Relaxed structures: LiBSTe

In LiBSTe, every S atom was replaced by O or Se. Each began in the structure of LiBSTe, and the atoms and the lattice relaxed within its symmetry.

LiBSeTe (Pmm2), held on the lattice of LiBSTe, relaxed in PBEsol (VASP):
{"group": "Pmm2", "cell": {"a": 3.12, "b": 4.117, "c": 5.802}, "sites": [["B", "1d", 0.5, 0.5, 0.8574], ["Li", "1a", 0, 0, 0.2912], ["Se", "1b", 0, 0.5, 0.0787], ["Te", "1c", 0.5, 0, 0.6653]]}
